Relaxed point defects in AgInS2 (Pna21)

Each is one defect in a periodic cell, named by the atoms that it adds and removes. Nearby atoms may have rearranged, and its site needn't be the most stable one. Unless it was free, the lattice is the bulk crystal's, which may come from another functional.

Ni in place of one In atom (Ag12In11NiS24, charge -1, atomic moments summing to 1.8 μB), loosely relaxed in r2SCAN:
48
Lattice="-7.0493 0 6.7441 0 -8.2986 6.7441 7.0493 8.2986 6.7441" pbc="T T T"
S 0.6 1.051 2.602
Ag -0.652 -1.059 3.453
S 3.025 1.017 5.847
S -0.346 -4.924 5.942
S -3.977 0.966 5.884
S -0.558 3.121 5.899
S -0.506 -1.232 5.956
S 2.899 5.225 5.973
In -2.839 -1.082 6.735
Ag 0.582 0.942 6.722
Ni 0.519 -3.034 6.831
Ag 4.169 3.109 6.802
S 0.483 -3.232 9.094
S -6.541 -3.128 9.203
S -2.991 -1.005 9.232
S 4.018 -1.014 9.221
S 0.502 5.144 9.244
S 4.011 7.295 9.226
S -2.917 -5.212 9.337
S 0.605 1.039 9.332
S -2.929 3.098 9.314
S 4.175 3.08 9.364
In -4.074 -7.248 10.149
In -0.547 -5.181 10.137
Ag -0.555 -1.179 10.147
In -4.083 1.035 10.098
In 2.97 1.041 10.111
In -0.579 3.08 10.106
Ag -4.158 -3.109 10.218
Ag 2.778 -3.107 10.155
In 6.53 3.16 10.242
Ag 2.896 5.163 10.179
S 3.028 1.03 12.609
S -0.489 3.154 12.593
S -4.415 -3.04 12.734
S -0.668 -1.088 12.721
S 2.941 5.199 12.727
S -0.589 7.288 12.721
Ag -3.024 -5.027 13.442
Ag -6.416 -7.116 13.518
In 0.53 -3.121 13.501
In -3.076 -1.116 13.458
In 4.092 -1.028 13.488
Ag 0.609 1.009 13.542
Ag 4.314 3.095 13.501
In 0.578 5.216 13.482
S 0.61 1.1 16.118
Ag -0.641 -1.032 16.899

Ni in place of one In atom (Ag12In11NiS24, charge +1, atomic moments summing to 1.7 μB), loosely relaxed in r2SCAN:
48
Lattice="-7.0493 0 6.7441 0 -8.2986 6.7441 7.0493 8.2986 6.7441" pbc="T T T"
S 0.594 1.035 2.608
Ag -0.626 -1.091 3.545
S -0.564 3.151 5.831
S -3.975 0.972 5.902
S 2.999 1.026 5.855
S 2.895 5.225 5.942
S -0.381 -4.968 5.972
S -0.477 -1.251 6.071
Ni 0.551 -3.096 6.738
Ag 0.577 1.006 6.716
In -2.888 -1.1 6.791
Ag 4.153 3.118 6.808
S 0.504 -3.156 8.964
S -6.536 -3.119 9.226
S 4.004 -1.015 9.236
S 0.498 5.161 9.242
S -2.925 -5.181 9.34
S -2.991 -1.041 9.285
S 0.588 1.063 9.317
S -2.946 3.098 9.291
S 4.069 7.295 9.25
S 4.167 3.091 9.372
In -4.061 -7.263 10.144
In -0.529 -5.157 10.055
Ag 2.776 -3.128 10.129
Ag -0.542 -1.146 10.113
In -4.082 1.041 10.105
In 2.954 1.05 10.119
In -0.584 3.111 10.125
Ag -4.205 -3.149 10.248
In 6.516 3.138 10.205
Ag 2.888 5.185 10.161
S 3.03 1.02 12.623
S -0.504 3.147 12.613
S -0.677 -1.089 12.685
S 2.953 5.194 12.714
S -0.574 7.28 12.718
S -4.402 -3.075 12.772
Ag -2.966 -5.055 13.441
Ag -6.405 -7.148 13.512
In 0.539 -3.107 13.51
In -3.056 -1.065 13.492
In 4.107 -1.042 13.497
Ag 0.613 0.995 13.525
Ag 4.259 3.1 13.507
In 0.579 5.207 13.481
S 0.624 1.095 16.116
Ag -0.646 -1.022 16.9

Ni in place of one In atom (Ag12In11NiS24, charge +3, atomic moments summing to 1.7 μB), loosely relaxed in r2SCAN:
48
Lattice="-7.0493 0 6.7441 0 -8.2986 6.7441 7.0493 8.2986 6.7441" pbc="T T T"
S 0.598 1.038 2.581
Ag -0.605 -1.066 3.529
S -3.987 0.983 5.919
S 2.991 1.015 5.872
S -0.573 3.129 5.852
S 2.91 5.223 5.926
S -0.393 -4.936 6.008
S -0.463 -1.278 6.058
Ag 0.581 0.973 6.7
Ni 0.564 -3.089 6.756
In -2.891 -1.098 6.808
Ag 4.131 3.128 6.795
S 0.521 -3.146 8.966
S -6.523 -3.103 9.241
S -2.926 -5.179 9.325
S -2.974 -1.05 9.303
S 4.03 -1.024 9.255
S 0.585 1.051 9.31
S -2.957 3.112 9.292
S 0.516 5.154 9.256
S 4.07 7.294 9.277
S 4.145 3.098 9.361
In -0.543 -5.173 10.07
Ag 2.77 -3.127 10.111
Ag -0.538 -1.146 10.102
In -4.086 1.038 10.105
In 2.944 1.044 10.132
In -0.601 3.097 10.138
Ag 2.895 5.176 10.142
In -4.071 -7.251 10.156
In 6.508 3.163 10.213
Ag -4.187 -3.16 10.251
S 3.021 1.031 12.647
S -0.531 3.139 12.64
S -0.649 -1.089 12.684
S 2.954 5.194 12.696
S -0.576 7.293 12.69
S -4.409 -3.084 12.772
Ag -2.974 -5.052 13.428
Ag -6.423 -7.146 13.464
In 0.551 -3.122 13.507
In -3.03 -1.073 13.499
In 4.113 -1.041 13.52
Ag 0.612 1.009 13.512
Ag 4.244 3.108 13.463
In 0.575 5.217 13.494
S 0.601 1.105 16.12
Ag -0.623 -1.039 16.864

Ni in place of one In atom (Ag12In11NiS24, charge -3), loosely relaxed in r2SCAN:
48
Lattice="-7.0493 0 6.7441 0 -8.2986 6.7441 7.0493 8.2986 6.7441" pbc="T T T"
S 0.566 1.082 2.618
Ag -0.617 -1.029 3.593
S -0.333 -4.888 5.932
S -4.036 0.992 5.869
S 3.016 0.983 5.868
S -0.488 3.12 5.883
S 2.93 5.234 5.949
S -0.45 -1.313 6.077
Ni 0.688 -3.078 6.706
In -2.783 -1.021 6.727
Ag 0.523 0.9 6.734
Ag 4.159 3.091 6.763
S 0.511 -3.122 8.877
S -6.586 -3.149 9.24
S -3.043 -0.991 9.247
S 4.036 -1.021 9.194
S 0.516 5.148 9.233
S 4.056 7.295 9.248
S -2.912 -5.209 9.326
S 0.598 1.031 9.346
S 4.145 3.074 9.322
S -2.937 3.113 9.355
In -4.063 -7.234 10.137
In -0.484 -5.017 10.081
Ag 2.684 -3.087 10.127
Ag -0.586 -1.241 10.12
In -4.126 1.044 10.123
In 2.977 1.019 10.087
In -0.57 3.079 10.096
Ag -4.187 -3.12 10.239
Ag 2.911 5.167 10.197
In 6.502 3.082 10.28
S 3.084 1.038 12.586
S -0.48 3.161 12.586
S -0.574 -1.054 12.684
S 2.944 5.227 12.744
S -0.574 7.268 12.726
S -4.308 -3.13 12.765
In -3.014 -1.177 13.401
Ag -6.484 -7.084 13.521
Ag -2.943 -5.127 13.499
In 0.55 -3.114 13.474
In 4.109 -1.027 13.503
Ag 0.681 1.04 13.509
Ag 4.362 3.145 13.5
In 0.599 5.21 13.527
S 0.63 1.059 16.061
Ag -0.639 -1.03 16.904

Ni in place of one In atom (Ag12In11NiS24, charge -2, atomic moments summing to 1 μB), relaxed in r2SCAN:
48
Lattice="-7.0493 0 6.7441 0 -8.2986 6.7441 7.0493 8.2986 6.7441" pbc="T T T"
S 0.581 1.059 2.624
Ag -0.638 -1.075 3.526
S 3.034 1.022 5.846
S -0.413 -4.989 5.92
S -3.994 0.979 5.889
S -0.547 3.123 5.906
S -0.494 -1.248 6.019
S 2.91 5.228 5.97
In -2.815 -1.06 6.737
Ag 0.572 0.933 6.72
Ni 0.543 -3.123 6.778
Ag 4.181 3.108 6.782
S 0.501 -3.184 9.028
S -6.562 -3.158 9.223
S -3.01 -0.998 9.236
S 4.022 -1.005 9.215
S 0.506 5.147 9.235
S 4.031 7.294 9.238
S 0.597 1.039 9.332
S -2.936 3.107 9.318
S 4.149 3.079 9.333
S -2.922 -5.21 9.353
In -0.522 -5.105 10.123
Ag -0.562 -1.208 10.134
In -4.1 1.041 10.1
In 2.963 1.036 10.101
In -0.582 3.083 10.091
In -4.068 -7.246 10.158
Ag -4.16 -3.101 10.242
Ag 2.742 -3.094 10.15
In 6.501 3.104 10.248
Ag 2.901 5.168 10.191
S 3.026 1.016 12.594
S -0.479 3.159 12.58
S -4.386 -3.003 12.74
S -0.614 -1.062 12.704
S 2.938 5.217 12.736
S -0.594 7.269 12.72
Ag -3.028 -5.001 13.434
In -3.032 -1.117 13.439
Ag -6.439 -7.118 13.536
In 0.534 -3.116 13.483
In 4.09 -1.026 13.496
Ag 0.624 1.032 13.546
Ag 4.29 3.097 13.531
In 0.582 5.213 13.507
S 0.625 1.069 16.098
Ag -0.649 -1.037 16.9

Ni in place of one In atom (Ag12In11NiS24, atomic moments summing to 2.6 μB), loosely relaxed in r2SCAN:
48
Lattice="-7.0493 0 6.7441 0 -8.2986 6.7441 7.0493 8.2986 6.7441" pbc="T T T"
S 0.598 1.045 2.61
Ag -0.635 -1.066 3.532
S -0.537 3.146 5.824
S -3.978 0.973 5.889
S 3.007 1.009 5.854
S 2.899 5.224 5.944
S -0.377 -4.963 5.958
S -0.523 -1.249 6.061
Ni 0.562 -3.081 6.738
Ag 0.57 0.975 6.709
In -2.903 -1.091 6.782
Ag 4.151 3.11 6.808
S 0.488 -3.159 8.982
S -6.547 -3.119 9.232
S 4.02 -1.014 9.232
S 0.503 5.15 9.239
S 4.043 7.297 9.239
S -2.922 -5.193 9.336
S -3.005 -1.023 9.273
S 0.6 1.06 9.315
S -2.933 3.103 9.309
S 4.168 3.087 9.37
In -4.063 -7.254 10.143
In -0.533 -5.15 10.055
Ag 2.76 -3.109 10.134
Ag -0.549 -1.143 10.133
In -4.08 1.046 10.105
In 2.962 1.044 10.109
In -0.579 3.097 10.12
Ag -4.178 -3.127 10.241
In 6.521 3.147 10.216
Ag 2.894 5.179 10.175
S 3.025 1.02 12.61
S -0.504 3.15 12.608
S -0.66 -1.089 12.698
S 2.93 5.193 12.727
S -0.587 7.28 12.72
S -4.367 -3.078 12.777
Ag -6.412 -7.15 13.521
Ag -2.953 -5.067 13.452
In 0.543 -3.116 13.502
In -3.046 -1.085 13.482
In 4.096 -1.038 13.492
Ag 0.61 1.008 13.537
Ag 4.269 3.089 13.502
In 0.566 5.209 13.498
S 0.617 1.098 16.118
Ag -0.636 -1.032 16.9

Ni in place of one In atom (Ag12In11NiS24, charge +2, atomic moments summing to 0.9 μB), loosely relaxed in r2SCAN:
48
Lattice="-7.0493 0 6.7441 0 -8.2986 6.7441 7.0493 8.2986 6.7441" pbc="T T T"
S 0.59 1.043 2.594
Ag -0.613 -1.081 3.534
S -0.569 3.14 5.846
S -3.977 0.974 5.913
S 2.988 1.011 5.856
S 2.901 5.22 5.941
S -0.385 -4.945 5.998
S -0.468 -1.273 6.058
Ag 0.575 0.982 6.705
Ni 0.565 -3.09 6.752
In -2.893 -1.106 6.8
Ag 4.139 3.101 6.805
S 0.518 -3.152 8.968
S -6.529 -3.112 9.234
S 4.016 -1.023 9.242
S -2.929 -5.18 9.334
S -2.982 -1.042 9.294
S 0.589 1.055 9.308
S -2.947 3.105 9.287
S 0.506 5.159 9.255
S 4.072 7.298 9.261
S 4.161 3.095 9.371
In -0.541 -5.156 10.069
Ag 2.779 -3.123 10.129
Ag -0.535 -1.144 10.103
In -4.086 1.045 10.098
In 2.953 1.047 10.117
In -0.59 3.103 10.132
In -4.066 -7.26 10.151
Ag -4.191 -3.147 10.244
In 6.511 3.15 10.211
Ag 2.894 5.193 10.155
S 3.023 1.027 12.63
S -0.523 3.142 12.626
S -0.661 -1.093 12.681
S 2.945 5.189 12.712
S -0.58 7.293 12.704
S -4.407 -3.081 12.77
Ag -2.972 -5.052 13.432
Ag -6.414 -7.142 13.489
In 0.548 -3.114 13.519
In -3.037 -1.07 13.494
In 4.104 -1.04 13.502
Ag 0.612 0.994 13.515
Ag 4.255 3.097 13.488
In 0.568 5.216 13.486
S 0.614 1.104 16.114
Ag -0.634 -1.016 16.882
